Relaxed point defects in Ag2BeSiS4 (I-4)

Each is one defect in a periodic cell, named by the atoms that it adds and removes. Nearby atoms may have rearranged, and its site needn't be the most stable one. Unless it was free, the lattice is the bulk crystal's, which may come from another functional.

One Si vacancy (Ag16Be8S32Si7), relaxed in r2SCAN:
63
Lattice="-11.2561 0 0 0 -11.2561 0 16.8842 16.8842 9.6523" pbc="T T T"
Ag 0.012 -11.155 0.025
Be -2.843 -8.502 0.028
Be -8.417 -8.439 0.036
Ag -0.125 -5.711 0.019
Be -2.816 -2.916 0.076
Be -8.902 -2.488 0.393
S -7.337 -6.947 1.116
S 1.789 -4.289 1.051
S -1.8 -1.391 1.139
S -3.897 -4.273 1.227
S -7.43 -1.362 1.239
S -3.931 1.335 1.17
S -1.815 -7.108 1.263
S 1.77 1.468 1.267
Ag 0.079 -2.788 2.254
Si 2.856 -5.6 2.411
Ag -5.624 -2.81 2.428
Si -2.831 -0.017 2.424
Ag -5.652 2.807 2.405
Si -2.854 -5.655 2.454
Si 2.812 0.067 2.488
Ag -0.03 2.821 2.565
S -1.425 -4.459 3.506
S 1.377 -1.032 3.637
S 1.399 4.685 3.587
S 4.212 -4.538 3.662
S -4.241 -1.05 3.657
S -1.463 1.029 3.688
S 4.184 1.117 3.74
S -4.264 4.559 3.667
Be -0.155 5.734 4.783
Be -0.031 -0.011 4.863
Be 5.659 0.05 4.858
Ag 2.664 2.958 4.929
Be 5.614 5.628 4.853
Ag 8.437 8.428 4.873
Ag 2.807 8.509 4.874
Ag 8.586 2.974 5.006
S -0.86 4.315 5.931
S 6.726 1.481 6.038
S 1.02 7.112 5.988
S 4.656 9.826 6.013
S 1.151 1.28 6.073
S 4.551 4.237 6.087
S 6.68 7 6.052
S 10.191 9.885 6.097
Ag 8.605 5.589 6.966
Ag 8.218 11.029 7.07
Ag 2.48 5.395 7.174
Ag 2.874 11.077 7.202
Si 5.61 2.824 7.298
Si 5.596 8.368 7.274
Si 11.256 8.443 7.296
S 11.343 13.253 7.765
S 7.049 3.949 8.443
S 4.119 7.318 8.402
S 9.829 7.39 8.48
S 12.654 9.472 8.531
S 4.221 12.982 8.478
S 12.548 14.765 8.531
S 6.964 9.416 8.55
Ag 11.308 5.525 9.408
Ag 11.184 11.368 9.508
